Relaxed point defects in ScTaO4 (P2/c)

Each is one defect in a periodic cell, named by the atoms that it adds and removes. Nearby atoms may have rearranged, and its site needn't be the most stable one. Unless it was free, the lattice is the bulk crystal's, which may come from another functional.

One interstitial Cu atom (CuO64Sc16Ta16, charge +3, atomic moments summing to 1.9 μB), loosely relaxed in r2SCAN:
97
Lattice="9.6132 -5.6897 0.0155 -9.6132 -5.6897 -0.0155 0.269 -5.6897 -10.2177" pbc="T T T"
O -5.569 -12.003 -9.878
O -0.79 -12.009 -9.868
O 4.016 -11.995 -9.873
O -0.772 -6.316 -9.885
O -5.822 -9.177 -9.769
O -1.044 -14.905 -9.678
O -1.031 -9.203 -9.745
O 3.811 -9.208 -9.695
Ta 0.271 -16.084 -8.973
Ta 5.054 -10.464 -9.042
Ta 0.203 -10.39 -8.953
Ta -4.545 -10.333 -9.006
Sc -2.157 -13.217 -8.902
Sc 2.596 -13.242 -8.937
Sc -2.167 -7.532 -8.949
Sc 2.646 -7.537 -8.929
O 1.445 -9.166 -8.175
O 1.475 -14.881 -8.137
O -3.333 -9.178 -8.137
O 6.016 -12.004 -7.984
O -3.527 -11.937 -7.998
O 6.21 -9.255 -7.966
O 1.293 -6.298 -7.976
O 1.295 -11.948 -7.937
O -5.675 -10.75 -7.37
O -0.833 -5.157 -7.379
O -0.851 -10.797 -7.328
O -1.061 -13.604 -7.171
O 3.959 -10.679 -7.246
O -5.907 -7.873 -7.196
O -1.075 -7.901 -7.189
O 3.781 -7.878 -7.1
Ta 0.172 -12.403 -6.36
Sc 2.308 -9.602 -6.403
Sc -7.079 -9.534 -6.376
Sc -2.197 -9.534 -6.393
Cu 4.974 -9.237 -6.368
Ta -4.638 -6.769 -6.385
Ta 0.165 -6.713 -6.395
Ta 4.975 -6.45 -6.37
Sc 7.641 -9.601 -6.335
O 1.411 -13.591 -5.565
O -3.37 -7.872 -5.574
O 1.397 -7.915 -5.585
O 6.168 -7.878 -5.639
O 5.99 -10.679 -5.493
O -3.601 -10.75 -5.401
O 1.17 -10.848 -5.376
O 1.189 -5.108 -5.428
O -0.958 -11.987 -4.781
O 3.738 -9.255 -4.771
O -5.68 -6.315 -4.771
O -0.958 -6.258 -4.819
O 3.863 -6.247 -4.759
O -5.942 -9.177 -4.634
O -1.137 -9.19 -4.618
O -1.107 -3.476 -4.58
Sc 2.493 -7.528 -3.854
Ta 0.066 -10.395 -3.782
Ta -4.731 -10.333 -3.765
Sc -2.259 -7.553 -3.818
Sc -7.11 -7.532 -3.822
Sc 7.304 -7.537 -3.81
Ta 0.134 -4.7 -3.803
Ta 4.896 -10.465 -3.698
O 1.38 -9.216 -3.077
O -3.454 -9.178 -3.002
O 6.138 -9.209 -3.045
O 1.368 -3.514 -3.011
O 1.108 -12.007 -2.87
O -3.68 -6.305 -2.883
O 1.127 -6.32 -2.888
O 5.905 -6.314 -2.878
O -0.998 -10.803 -2.196
O -5.833 -5.118 -2.211
O -0.986 -5.118 -2.224
O 3.821 -5.096 -2.172
O -6.006 -7.905 -2.065
O -1.203 -7.907 -2.053
O 3.6 -7.928 -2.121
O -1.23 -2.21 -2.079
Sc -2.332 -9.535 -1.261
Sc 2.4 -9.535 -1.276
Ta 4.831 -6.762 -1.304
Ta 0.034 -6.705 -1.269
Sc -2.353 -3.861 -1.297
Ta 0.034 -1.056 -1.268
Ta -4.763 -6.762 -1.233
Sc 2.421 -3.86 -1.241
O 1.271 -7.907 -0.484
O 6.073 -7.906 -0.472
O 1.298 -2.21 -0.458
O -3.533 -7.929 -0.416
O -3.753 -5.096 -0.366
O 1.066 -10.803 -0.341
O 1.055 -5.119 -0.313
O 5.901 -5.118 -0.326

One interstitial Cu atom (CuO64Sc16Ta16, charge -1), loosely relaxed in r2SCAN:
97
Lattice="9.6132 -5.6897 0.0155 -9.6132 -5.6897 -0.0155 0.269 -5.6897 -10.2177" pbc="T T T"
O -0.801 -11.959 -9.906
O 4.021 -11.973 -9.875
O -0.788 -6.3 -9.868
O -5.559 -11.987 -9.796
O -1.01 -14.878 -9.725
O -1.011 -9.184 -9.73
O 3.795 -9.192 -9.724
O -5.834 -9.14 -9.723
Sc -2.216 -13.208 -8.991
Ta -4.601 -10.377 -9.007
Sc -2.18 -7.544 -8.955
Ta 0.246 -16.044 -8.942
Sc 2.662 -13.17 -8.884
Ta 0.239 -10.372 -8.948
Ta 5.05 -10.361 -8.937
Sc 2.672 -7.519 -8.943
O -3.332 -9.191 -8.18
O 1.493 -14.868 -8.139
O 1.461 -9.172 -8.149
O 6.292 -9.198 -8.103
O 1.27 -11.951 -7.966
O 6.064 -11.99 -8.003
O -3.511 -11.921 -7.992
O 1.281 -6.284 -8.002
O -0.855 -10.794 -7.335
O 3.949 -10.763 -7.327
O -5.662 -10.735 -7.334
O -0.837 -5.115 -7.349
O -1.029 -13.601 -7.231
O -1.072 -7.891 -7.199
O -5.881 -7.839 -7.15
O 3.72 -7.839 -7.172
Ta 0.142 -12.4 -6.38
Sc -2.252 -9.565 -6.445
Sc 2.492 -9.595 -6.376
Sc 7.479 -9.566 -6.395
Sc -7.038 -9.501 -6.39
Ta -4.577 -6.667 -6.373
Ta 0.191 -6.719 -6.419
Ta 4.963 -6.575 -6.41
O 6.402 -7.734 -5.674
O 1.405 -13.58 -5.588
O -3.356 -7.89 -5.622
O 1.415 -7.902 -5.603
O 6.019 -10.765 -5.493
Cu 5.015 -8.938 -5.471
O 1.212 -5.091 -5.459
O 1.172 -10.819 -5.407
O -3.632 -10.73 -5.443
O -0.939 -12.031 -4.769
O -0.882 -6.307 -4.807
O 3.882 -6.281 -4.761
O -1.13 -9.262 -4.691
O -5.682 -6.357 -4.728
O -5.962 -9.194 -4.623
O -1.133 -3.524 -4.614
O 3.469 -9.362 -4.534
Sc -2.196 -7.618 -3.886
Ta -4.716 -10.368 -3.816
Ta 0.083 -10.406 -3.797
Sc 2.518 -7.602 -3.846
Sc 7.318 -7.579 -3.778
Sc -7.131 -7.545 -3.835
Ta 0.136 -4.712 -3.843
Ta -4.71 -4.995 -3.536
O -3.427 -9.225 -3.059
O 6.137 -9.274 -2.987
O 1.266 -9.169 -3.003
O 1.357 -3.515 -3.036
O 1.094 -12.01 -2.882
O -3.436 -6.438 -2.9
O 1.142 -6.307 -2.893
O 5.91 -6.33 -2.893
O -1.02 -10.797 -2.208
O -0.955 -5.081 -2.227
O 3.83 -5.069 -2.19
O -6.032 -7.878 -2.102
O -1.15 -7.915 -2.08
O 3.562 -7.85 -2.055
O -1.212 -2.21 -2.055
O -6.017 -5.035 -2.041
Ta -4.807 -6.596 -1.402
Ta 0.026 -6.679 -1.286
Ta 4.837 -6.701 -1.266
Sc -2.352 -3.87 -1.282
Sc 2.449 -3.824 -1.267
Ta 0.018 -1.007 -1.257
Sc -2.415 -9.47 -1.249
Sc 2.338 -9.439 -1.219
O -3.503 -7.879 -0.475
O 6.088 -7.885 -0.484
O 1.284 -2.179 -0.483
O 1.258 -7.811 -0.402
O -3.758 -5.06 -0.369
O 1.033 -10.77 -0.324
O 1.066 -5.06 -0.324
O 5.868 -5.1 -0.316

One interstitial Cu atom (CuO64Sc16Ta16, atomic moments summing to 0.8 μB), loosely relaxed in r2SCAN:
97
Lattice="9.6132 -5.6897 0.0155 -9.6132 -5.6897 -0.0155 0.269 -5.6897 -10.2177" pbc="T T T"
O -5.58 -11.969 -9.878
O -0.795 -11.956 -9.89
O 4.015 -11.953 -9.885
O -0.778 -6.255 -9.893
O -0.998 -14.853 -9.752
O -5.811 -9.146 -9.781
O -1.017 -9.157 -9.734
O 3.814 -9.161 -9.724
Ta -4.552 -10.32 -8.997
Sc -2.159 -7.503 -8.971
Ta 0.243 -16.032 -8.941
Sc -2.15 -13.21 -8.944
Sc 2.643 -13.197 -8.947
Ta 0.233 -10.338 -8.948
Ta 5.058 -10.343 -8.926
Sc 2.658 -7.506 -8.907
O 1.492 -14.847 -8.153
O -3.319 -9.146 -8.166
O 1.485 -9.146 -8.178
O -3.505 -11.926 -8.054
O 6.301 -9.166 -8.128
O 6.076 -11.966 -8.003
O 1.282 -11.947 -8.001
O 1.267 -6.256 -7.994
O -5.657 -10.743 -7.388
O -0.844 -10.756 -7.337
O 3.959 -10.772 -7.337
O -0.852 -5.052 -7.337
O -1.046 -13.559 -7.202
O -5.877 -7.877 -7.21
O -1.088 -7.853 -7.199
O 3.734 -7.875 -7.141
Ta 4.983 -6.599 -6.468
Ta 0.196 -12.372 -6.414
Sc -7.043 -9.527 -6.408
Sc -2.237 -9.521 -6.409
Sc 2.559 -9.531 -6.415
Sc 7.382 -9.509 -6.36
Ta -4.627 -6.696 -6.422
Ta 0.151 -6.668 -6.406
O 1.427 -13.562 -5.6
O -3.382 -7.867 -5.603
O 1.373 -7.884 -5.615
O 6.334 -7.785 -5.617
O -3.634 -10.739 -5.452
O 1.202 -10.767 -5.445
O 5.998 -10.768 -5.446
O 1.207 -5.086 -5.425
O -0.895 -11.95 -4.81
O -5.714 -6.338 -4.796
O -0.923 -6.27 -4.784
O 3.854 -6.296 -4.75
O 3.537 -9.306 -4.597
O -5.959 -9.189 -4.648
O -1.151 -9.176 -4.639
O -1.109 -3.47 -4.635
Cu 4.943 -7.996 -4.205
Ta 0.105 -10.36 -3.852
Ta 4.905 -10.499 -3.807
Ta -4.703 -10.342 -3.838
Sc -7.114 -7.535 -3.839
Sc -2.288 -7.529 -3.846
Sc 2.366 -7.507 -3.847
Sc 7.47 -7.486 -3.789
Ta 0.11 -4.67 -3.826
O -3.448 -9.181 -3.04
O 1.304 -9.157 -3.014
O 6.201 -9.215 -3.044
O 1.358 -3.49 -3.027
O 1.136 -11.963 -2.892
O -3.677 -6.317 -2.872
O 1.11 -6.263 -2.865
O 5.937 -6.301 -2.894
O -1.002 -10.792 -2.256
O -5.805 -5.102 -2.207
O -0.992 -5.079 -2.231
O 3.835 -5.058 -2.209
O -6.009 -7.881 -2.088
O -1.213 -7.872 -2.076
O 3.579 -7.842 -2.101
O -1.164 -2.194 -2.046
Sc -2.352 -9.541 -1.286
Sc 2.44 -9.509 -1.293
Ta -4.776 -6.711 -1.25
Ta 0.016 -6.683 -1.262
Ta 4.829 -6.671 -1.259
Sc -2.359 -3.832 -1.294
Sc 2.444 -3.835 -1.256
Ta 0.074 -0.978 -1.261
O -3.517 -7.887 -0.477
O 1.282 -7.858 -0.482
O 6.082 -7.865 -0.493
O 1.316 -2.161 -0.472
O -3.741 -5.07 -0.367
O 1.068 -10.742 -0.335
O 1.055 -5.069 -0.335
O 5.871 -5.076 -0.322

One interstitial Cu atom (CuO64Sc16Ta16, charge +2, atomic moments summing to 1 μB), loosely relaxed in r2SCAN:
97
Lattice="9.6132 -5.6897 0.0155 -9.6132 -5.6897 -0.0155 0.269 -5.6897 -10.2177" pbc="T T T"
O -5.555 -11.993 -9.865
O -0.772 -11.988 -9.868
O 4.044 -11.982 -9.867
O -0.757 -6.308 -9.877
O -0.973 -14.879 -9.725
O -5.807 -9.169 -9.748
O -1.012 -9.191 -9.738
O 3.836 -9.193 -9.694
Ta 0.289 -16.068 -8.97
Ta 5.11 -10.411 -9.008
Ta -4.536 -10.334 -8.988
Sc -2.144 -13.222 -8.917
Sc 2.628 -13.209 -8.929
Ta 0.223 -10.377 -8.943
Sc -2.152 -7.524 -8.942
Sc 2.668 -7.535 -8.915
O 1.465 -9.163 -8.151
O 1.5 -14.871 -8.135
O -3.317 -9.172 -8.132
O 6.361 -9.241 -8.13
O 6.047 -11.985 -7.974
O -3.514 -11.943 -7.993
O 1.311 -6.291 -7.969
O 1.3 -11.942 -7.934
O -5.655 -10.743 -7.353
O -0.812 -5.129 -7.372
O -0.839 -10.777 -7.319
O 3.981 -10.671 -7.257
O -1.041 -13.586 -7.174
O -5.888 -7.856 -7.185
O -1.064 -7.883 -7.18
O 3.785 -7.875 -7.093
Ta 0.18 -12.387 -6.353
Sc 2.358 -9.581 -6.368
Sc 7.61 -9.574 -6.363
Sc -7.059 -9.522 -6.376
Sc -2.194 -9.52 -6.382
Cu 4.981 -9.237 -6.354
Ta -4.626 -6.732 -6.378
Ta 0.18 -6.696 -6.389
Ta 4.99 -6.481 -6.365
O 1.423 -13.576 -5.562
O -3.364 -7.855 -5.572
O 1.402 -7.9 -5.572
O 6.194 -7.874 -5.634
O 5.992 -10.671 -5.471
O 1.175 -10.823 -5.367
O -3.595 -10.742 -5.406
O 1.203 -5.091 -5.423
O -0.951 -11.982 -4.775
O -5.686 -6.296 -4.768
O -0.936 -6.256 -4.805
O 3.878 -6.254 -4.752
O -5.935 -9.172 -4.627
O -1.138 -9.182 -4.608
O 3.614 -9.243 -4.6
O -1.104 -3.475 -4.594
Ta 0.071 -10.379 -3.771
Ta -4.715 -10.336 -3.771
Sc -7.1 -7.526 -3.816
Sc -2.268 -7.521 -3.811
Sc 2.506 -7.533 -3.83
Sc 7.307 -7.535 -3.81
Ta 0.137 -4.686 -3.802
Ta 4.864 -10.412 -3.716
O -3.444 -9.171 -3.01
O 1.334 -9.19 -3.018
O 6.139 -9.193 -3.034
O 1.374 -3.503 -3.005
O 1.117 -11.999 -2.865
O -3.685 -6.291 -2.877
O 1.135 -6.3 -2.875
O 5.918 -6.304 -2.877
O -0.995 -10.804 -2.189
O -5.818 -5.107 -2.182
O -0.979 -5.102 -2.219
O 3.83 -5.084 -2.176
O -6.001 -7.894 -2.061
O -1.195 -7.887 -2.059
O 3.598 -7.9 -2.078
O -1.214 -2.206 -2.077
Sc -2.326 -9.525 -1.265
Sc 2.416 -9.523 -1.258
Ta 0.047 -6.698 -1.264
Ta 4.846 -6.737 -1.28
Sc -2.35 -3.852 -1.291
Ta 0.047 -1.051 -1.261
Ta -4.755 -6.738 -1.244
Sc 2.445 -3.853 -1.233
O 1.288 -7.886 -0.465
O 6.093 -7.895 -0.464
O -3.505 -7.901 -0.449
O 1.309 -2.205 -0.447
O 1.087 -10.804 -0.334
O -3.736 -5.084 -0.35
O 1.072 -5.102 -0.307
O 5.91 -5.108 -0.341

One interstitial Cu atom (CuO160Sc40Ta40, charge +1), loosely relaxed in r2SCAN:
241
Lattice="-14.5543 0 5.0856 -9.4787 11.3794 -5.1244 -9.4787 -11.3794 -5.1244" pbc="T T T"
Ta -18.99 1.008 -8.972
O -17.74 2.191 -8.178
O -22.775 -0.605 -8.035
O -17.967 -0.605 -8.023
O -15.273 -5.093 -7.361
O -24.888 0.595 -7.38
O -20.08 0.593 -7.371
O -15.271 0.603 -7.363
O -20.305 -2.198 -7.216
O -15.497 -2.19 -7.209
O -15.498 3.502 -7.213
Ta -14.25 -6.714 -6.419
Sc -21.462 -3.854 -6.422
Sc -16.642 -3.847 -6.422
Ta -23.867 -1.016 -6.431
Ta -19.055 -1.021 -6.423
Ta -14.249 -1.01 -6.411
Sc -21.462 1.825 -6.43
Sc -16.643 1.839 -6.423
Ta -19.062 4.665 -6.413
Ta -14.255 4.66 -6.384
Sc -11.848 7.523 -6.404
O -13.005 -7.893 -5.616
O -27.427 -2.191 -5.642
O -22.614 -2.194 -5.638
O -17.809 -2.195 -5.613
O -13.004 -2.193 -5.613
O -22.611 3.487 -5.628
O -17.809 3.489 -5.62
O -13.002 3.486 -5.603
O -18.027 -5.085 -5.47
O -13.215 -5.097 -5.476
O -27.645 0.603 -5.484
O -22.838 0.595 -5.48
O -18.028 0.608 -5.493
O -13.228 0.602 -5.461
O -18.039 6.286 -5.469
O -13.232 6.287 -5.465
O -20.147 -6.284 -4.809
O -15.332 -6.297 -4.813
O -10.55 -6.3 -4.798
O -29.761 -0.595 -4.829
O -24.953 -0.602 -4.825
O -20.141 -0.59 -4.818
O -15.339 -0.6 -4.806
O -10.541 -0.596 -4.803
O -20.15 5.085 -4.812
O -15.34 5.084 -4.797
O -10.538 5.09 -4.792
O -10.535 10.776 -4.798
O -10.759 -9.194 -4.65
O -25.194 -3.502 -4.678
O -15.555 -3.504 -4.658
O -29.986 2.197 -4.681
O -25.175 2.194 -4.674
O -20.369 2.203 -4.676
O -15.563 2.198 -4.657
O -15.57 7.883 -4.657
O -20.367 -3.496 -4.646
O -10.765 -3.503 -4.648
O -10.759 2.191 -4.647
O -10.764 7.879 -4.646
Ta -14.321 -10.374 -3.86
Sc -16.71 -7.531 -3.86
Sc -11.918 -7.542 -3.854
Ta -23.958 -4.692 -3.89
Ta -19.114 -4.692 -3.888
Ta -14.293 -4.684 -3.881
Sc -31.138 -1.833 -3.885
Sc -26.342 -1.831 -3.885
Sc -21.533 -1.819 -3.886
Sc -16.708 -1.842 -3.863
Sc -11.915 -1.835 -3.854
Ta -28.736 1.017 -3.882
Ta -23.926 1.011 -3.879
Ta -19.106 1.034 -3.903
Ta -14.317 1.016 -3.859
Sc -26.318 3.846 -3.874
Sc -21.525 3.854 -3.866
Sc -16.728 3.859 -3.862
Ta -19.129 6.701 -3.865
Ta -14.319 6.71 -3.857
Sc -16.726 9.548 -3.858
Sc -11.916 9.542 -3.855
Sc -7.119 -7.53 -3.848
Ta -9.539 -4.684 -3.824
Sc -7.129 -1.838 -3.845
Ta -9.512 1.013 -3.846
Sc -11.911 3.85 -3.847
Sc -7.11 3.861 -3.841
Ta -9.513 6.707 -3.845
O -17.879 -9.182 -3.063
O -13.073 -9.195 -3.06
O -27.491 -3.495 -3.085
O -22.718 -3.478 -3.108
O -13.063 -3.503 -3.062
O -27.488 2.197 -3.082
O -22.685 2.196 -3.078
O -17.871 2.198 -3.072
O -13.07 2.194 -3.056
O -22.675 7.877 -3.068
O -17.882 7.885 -3.073
O -13.068 7.882 -3.058
O -17.849 -3.523 -3.049
O -8.284 -3.499 -3.046
O -8.269 2.197 -3.049
O -8.263 7.884 -3.049
O -22.901 -6.274 -2.901
O -18.117 -6.302 -2.921
O -13.284 -6.3 -2.909
O -8.498 -6.297 -2.893
O -27.714 -0.597 -2.931
O -22.904 -0.594 -2.921
O -18.091 -0.58 -2.939
O -13.284 -0.592 -2.904
O -8.492 -0.602 -2.898
O -27.718 5.083 -2.921
O -22.909 5.084 -2.916
O -18.103 5.092 -2.914
O -13.292 5.091 -2.912
O -8.492 5.089 -2.896
O -25.025 -5.091 -2.267
O -15.387 -5.112 -2.276
O -25.024 0.605 -2.275
O -20.209 0.644 -2.273
O -15.406 0.604 -2.253
O -25.027 6.286 -2.268
O -20.217 6.292 -2.26
O -15.406 6.293 -2.254
O -20.223 -5.06 -2.24
O -10.618 -5.097 -2.231
O -5.809 -5.097 -2.212
O -10.602 0.603 -2.244
O -5.806 0.603 -2.223
O -10.601 6.292 -2.237
O -25.255 -7.894 -2.12
O -20.445 -7.881 -2.112
O -15.629 -7.888 -2.098
O -10.827 -7.892 -2.093
O -25.25 -2.185 -2.122
O -15.589 -2.198 -2.117
O -10.829 -2.192 -2.092
O -6.027 -2.196 -2.096
O -20.469 -2.132 -2.099
O -25.248 3.496 -2.111
O -20.445 3.501 -2.106
O -15.629 3.502 -2.108
O -10.826 3.494 -2.09
O -6.022 3.489 -2.087
O -20.439 9.188 -2.103
O -15.636 9.184 -2.102
Sc -21.6 -9.551 -1.312
Sc -16.784 -9.554 -1.309
Ta -24.017 -6.719 -1.315
Ta -19.186 -6.731 -1.317
Ta -14.372 -6.717 -1.306
Sc -21.777 -3.883 -1.341
Sc -16.622 -3.862 -1.303
Sc -26.402 -3.846 -1.33
Sc -11.986 -3.846 -1.291
Sc -7.197 -3.842 -1.281
Ta -24.013 -0.997 -1.326
Ta -14.368 -0.994 -1.298
Ta -9.585 -1.009 -1.293
Ta -4.778 -1.022 -1.288
Ta -19.188 -0.869 -1.324
Sc -26.402 1.83 -1.321
Sc -11.979 1.835 -1.297
Sc -7.188 1.839 -1.285
Sc -2.372 1.823 -1.279
Sc -21.616 1.858 -1.311
Sc -16.77 1.86 -1.311
Ta -24.007 4.68 -1.309
Ta -19.195 4.68 -1.31
Ta -14.379 4.679 -1.312
Ta -9.581 4.674 -1.299
Sc -21.59 7.525 -1.304
Sc -16.8 7.526 -1.317
Ta -19.194 10.372 -1.31
Cu -19.227 -3.407 -1.075
O -22.757 -7.887 -0.522
O -17.938 -7.883 -0.509
O -22.779 -2.2 -0.521
O -13.134 -2.184 -0.499
O -8.336 -2.187 -0.493
O -3.528 -2.2 -0.495
O -17.855 -2.08 -0.541
O -22.758 3.501 -0.513
O -17.942 3.503 -0.516
O -13.138 3.499 -0.507
O -8.332 3.504 -0.492
O -22.749 9.185 -0.517
O -22.976 -10.783 -0.367
O -18.133 -5.078 -0.374
O -13.362 -5.091 -0.353
O -22.975 0.6 -0.366
O -18.181 0.655 -0.36
O -22.98 6.291 -0.364
O -18.171 6.292 -0.361
O -13.362 6.287 -0.352
O -23 -5.118 -0.343
O -13.356 0.608 -0.346
O -8.561 0.604 -0.342
O -3.753 0.591 -0.34
O -20.257 -6.306 0.297
O -15.479 -6.284 0.288
O -20.284 -0.595 0.3
O -15.474 -0.593 0.3
O -10.673 -0.596 0.312
O -5.866 -0.607 0.313
O -20.286 5.091 0.294
O -15.478 5.083 0.297
O -20.575 -3.558 0.468
O -15.672 -3.482 0.479
O -10.896 -3.495 0.464
O -20.518 2.194 0.451
O -15.699 2.196 0.456
O -10.897 2.2 0.465
O -6.091 2.188 0.47
O -20.506 7.885 0.452
Sc -16.865 3.851 1.244
Ta -19.259 6.701 1.245
Ta -19.266 -4.733 1.301
Ta -14.434 -4.691 1.266
Sc -16.835 -1.815 1.272
Sc -12.045 -1.833 1.264
Ta -19.278 1.026 1.271
Ta -14.456 1.014 1.257
Ta -9.649 1.018 1.262
Sc -12.062 3.855 1.253
O -18.021 -3.504 2.02
O -18.02 2.198 2.05
O -13.21 2.198 2.053
O -18.244 -0.596 2.191
O -13.431 -0.6 2.204
O -8.625 -0.595 2.21
O -18.236 5.085 2.19
O -15.549 0.593 2.855
O -10.74 0.605 2.864
O -15.767 -2.199 3.022
Ta -14.516 -1.014 3.812
